Relaxed surfaces of Sc6Sn2O (P-3m1)

Miller indices refer to the conventional cell with roughly a = 6.3 Å, c = 5.2 Å. A slab's termination, or an adsorbate's site, needn't be the most stable one. Unless it was free, the lattice is the bulk crystal's, which may come from another functional.

A (0001) slab (2 O, 12 Sc and 4 Sn atoms, net moment 1.9 μB), relaxed in RPBE with the first 10 atoms held:
18
Lattice="6.4012 0 0 -3.2006 5.5436 0 0 0 24.0805" pbc="T T F"
O 0 0 6.506
Sc 0 1.786 7.428
Sc -1.654 4.651 7.428
Sc 1.654 4.651 7.428
Sn 3.201 1.848 7.654
Sc 1.602 0.925 10.143
Sc 4.799 0.925 10.143
Sn 0 3.696 10.098
Sc 3.201 3.694 10.143
O 0 0 11.437
Sc 0 1.844 12.773
Sn 3.201 1.848 12.79
Sc -1.604 4.622 12.773
Sc 1.604 4.622 12.773
Sn 0 3.696 15.322
Sc 1.616 0.933 15.399
Sc 4.786 0.933 15.399
Sc 3.201 3.678 15.399

A (0001) slab with N added as an adsorbate (1 N, 2 O, 12 Sc and 4 Sn atoms, net moment 0.5 μB), relaxed in RPBE with the first 10 atoms held:
19
Lattice="6.4012 0 0 -3.2006 5.5436 0 0 0 24.0805" pbc="T T F"
O 0 0 6.506
Sc 0 1.786 7.428
Sc -1.654 4.651 7.428
Sc 1.654 4.651 7.428
Sn 3.201 1.848 7.654
Sc 1.602 0.925 10.143
Sc 4.799 0.925 10.143
Sn 0 3.696 10.098
Sc 3.201 3.694 10.143
O 0 0 11.437
Sc 0 1.843 12.754
Sn 3.2 1.848 12.751
Sc -1.605 4.622 12.754
Sc 1.604 4.622 12.754
Sn -0.001 3.696 15.27
Sc 1.616 0.935 15.537
Sc 4.783 0.934 15.535
Sc 3.199 3.677 15.537
N 3.2 1.848 16.263

A (0001) slab with N added as an adsorbate (1 N, 2 O, 12 Sc and 4 Sn atoms, net moment 0.3 μB), relaxed in RPBE with the first 10 atoms held:
19
Lattice="6.4012 0 0 -3.2006 5.5436 0 0 0 24.0805" pbc="T T F"
O 0 0 6.506
Sc 0 1.786 7.428
Sc -1.654 4.651 7.428
Sc 1.654 4.651 7.428
Sn 3.201 1.848 7.654
Sc 1.602 0.925 10.143
Sc 4.799 0.925 10.143
Sn 0 3.696 10.098
Sc 3.201 3.694 10.143
O 0 0 11.437
Sc 0 1.838 12.749
Sc -1.608 4.624 12.749
Sc 1.609 4.624 12.749
Sn 3.201 1.847 12.808
Sn 0.001 3.694 15.229
Sc 1.538 0.886 15.562
Sc 4.866 0.886 15.562
Sc 3.202 3.768 15.562
N -3.199 5.542 16.419

A (0001) slab with N added as an adsorbate (1 N, 2 O, 12 Sc and 4 Sn atoms, net moment 0.3 μB), relaxed in RPBE with the first 13 atoms held:
19
Lattice="6.4012 0 0 -3.2006 5.5436 0 0 0 24.0805" pbc="T T F"
Sc 1.615 0.932 6.209
Sc 4.786 0.932 6.209
Sc 3.201 3.679 6.209
Sn 0 3.696 6.291
Sc 0 1.85 8.85
Sn 3.201 1.848 8.805
Sc -1.599 4.619 8.85
Sc 1.599 4.619 8.85
O 0 0 10.143
Sc 1.602 0.925 11.437
Sc 4.799 0.925 11.437
Sc 3.201 3.694 11.437
Sn 0 3.696 11.482
Sn 3.201 1.848 13.852
Sc 0 1.828 14.396
Sc -1.618 4.631 14.396
Sc 1.619 4.63 14.397
N 0 3.696 15.067
O 0 0 15.286

A (0001) slab (2 O, 12 Sc and 4 Sn atoms, net moment 8.8 μB), relaxed in r2SCAN with the first 9 atoms held:
18
Lattice="6.3119 0 0 -3.156 5.4663 0 0 0 23.985" pbc="T T F"
Sc 1.574 0.909 11.338
Sc 4.738 0.909 11.338
Sn 0 3.644 11.332
Sc 3.156 3.649 11.338
O 0 0 12.647
Sc 0 1.817 13.957
Sn 3.156 1.822 13.963
Sc -1.582 4.558 13.957
Sc 1.582 4.558 13.957
O 0 0 7.759
Sc 0 1.763 8.671
Sc -1.629 4.585 8.671
Sc 1.629 4.585 8.671
Sn 3.156 1.822 8.864
Sc 1.591 0.919 16.542
Sc 4.72 0.919 16.542
Sn 0 3.644 16.493
Sc 3.156 3.629 16.542

A (0001) slab (4 O, 24 Sc and 8 Sn atoms, net moment 17.8 μB), relaxed in r2SCAN:
36
Lattice="6.3119 0 0 0 10.9326 0 0 0 25.2943" pbc="T T F"
O 0 0.007 7.735
Sc 1.527 10.052 8.643
Sc 4.784 10.052 8.643
Sc 0 1.778 8.652
Sc 1.559 4.539 8.742
Sc 4.753 4.539 8.742
Sn 0 7.273 8.807
Sc 3.156 7.275 8.806
Sn 3.156 1.834 8.852
Sc 1.569 0.914 11.331
Sc 4.743 0.914 11.331
Sn 0 3.631 11.313
Sc 3.156 3.669 11.343
Sc 1.578 6.368 11.345
Sc 4.734 6.368 11.345
Sc 0 9.111 11.31
Sn 3.156 9.122 11.306
O 0 10.916 12.636
O 3.156 5.483 12.659
Sc 1.578 10.031 13.949
Sc 4.734 10.031 13.949
Sc 0 1.798 13.951
Sn 3.156 1.835 13.981
Sc 1.587 4.553 13.963
Sc 4.725 4.553 13.963
Sn 0 7.277 13.989
Sc 3.156 7.288 13.985
Sn 0 3.632 16.442
Sc 0 9.124 16.488
Sn 3.156 9.126 16.487
Sc 1.597 0.928 16.552
Sc 4.715 0.928 16.552
Sc 3.156 3.689 16.642
Sc 1.628 6.346 16.652
Sc 4.683 6.346 16.652
O 3.156 5.459 17.559

A (20-21) slab (10 O, 60 Sc and 20 Sn atoms, net moment 45 μB), relaxed in r2SCAN:
90
Lattice="6.3119 0 0 0 23.488 0 0 0 26.9951" pbc="T T F"
O 0 23.215 7.821
Sc 0 21.288 8.222
Sc 1.532 3.92 8.427
Sc 4.78 3.92 8.427
Sc 3.156 9.539 8.386
Sn 0 9.806 8.523
Sc 1.608 15.637 8.48
Sc 4.704 15.637 8.48
Sn 3.156 21.503 8.574
Sc 1.545 0.613 8.723
Sc 4.767 0.613 8.723
Sc 0 6.652 8.781
Sc 3.156 18.397 8.815
Sn 3.156 6.525 8.9
Sc 1.616 12.396 8.864
Sc 4.696 12.396 8.864
Sn 0 18.265 8.877
O 0 4.57 9.883
O 3.156 16.358 9.882
Sc 0 2.539 10.841
Sn 3.156 2.57 10.804
Sc 1.569 8.457 10.849
Sc 4.743 8.457 10.849
Sn 0 14.322 10.818
Sc 3.156 14.323 10.886
Sc 1.577 20.242 10.857
Sc 4.735 20.242 10.857
Sc 1.562 5.303 11.276
Sc 4.75 5.303 11.276
Sc 0 11.217 11.303
Sn 3.156 11.178 11.257
Sc 1.595 17.092 11.287
Sc 4.716 17.092 11.287
Sn 0 22.944 11.297
Sc 3.156 22.982 11.322
O 0 9.179 12.293
O 3.156 20.949 12.31
Sc 1.582 1.336 13.306
Sc 4.73 1.336 13.306
Sc 0 7.184 13.281
Sn 3.156 7.187 13.284
Sc 1.576 13.044 13.291
Sc 4.735 13.044 13.291
Sn 0 18.939 13.286
Sc 3.156 18.952 13.297
Sn 0 4.068 13.712
Sc 3.156 4.071 13.714
Sc 1.574 9.92 13.689
Sc 4.738 9.92 13.689
Sc 0 15.791 13.698
Sn 3.156 15.804 13.709
Sc 1.58 21.699 13.704
Sc 4.732 21.699 13.704
O 3.156 2.077 14.703
O 0 13.794 14.685
Sc 3.156 0.039 15.692
Sn 0 0.077 15.739
Sc 1.594 5.953 15.719
Sc 4.717 5.953 15.719
Sc 0 11.761 15.673
Sn 3.156 11.799 15.698
Sc 1.56 17.651 15.708
Sc 4.751 17.651 15.708
Sc 1.587 2.798 16.146
Sc 4.725 2.798 16.146
Sc 1.579 14.501 16.138
Sc 4.733 14.501 16.138
Sc 0 20.42 16.109
Sn 0 8.686 16.191
Sc 3.156 8.716 16.154
Sn 3.156 20.421 16.177
O 3.156 6.685 17.112
O 0 18.386 17.113
Sn 0 4.73 18.096
Sn 3.156 16.479 18.118
Sc 1.54 22.348 18.131
Sc 4.772 22.348 18.131
Sc 3.156 4.603 18.214
Sc 0 16.346 18.181
Sc 1.611 10.642 18.273
Sc 4.7 10.642 18.273
Sn 0 13.241 18.421
Sn 3.156 1.449 18.472
Sc 1.548 19.107 18.515
Sc 4.764 19.107 18.515
Sc 0 1.716 18.609
Sc 1.624 7.336 18.568
Sc 4.688 7.336 18.568
Sc 3.156 13.455 18.773
O 3.156 11.528 19.174
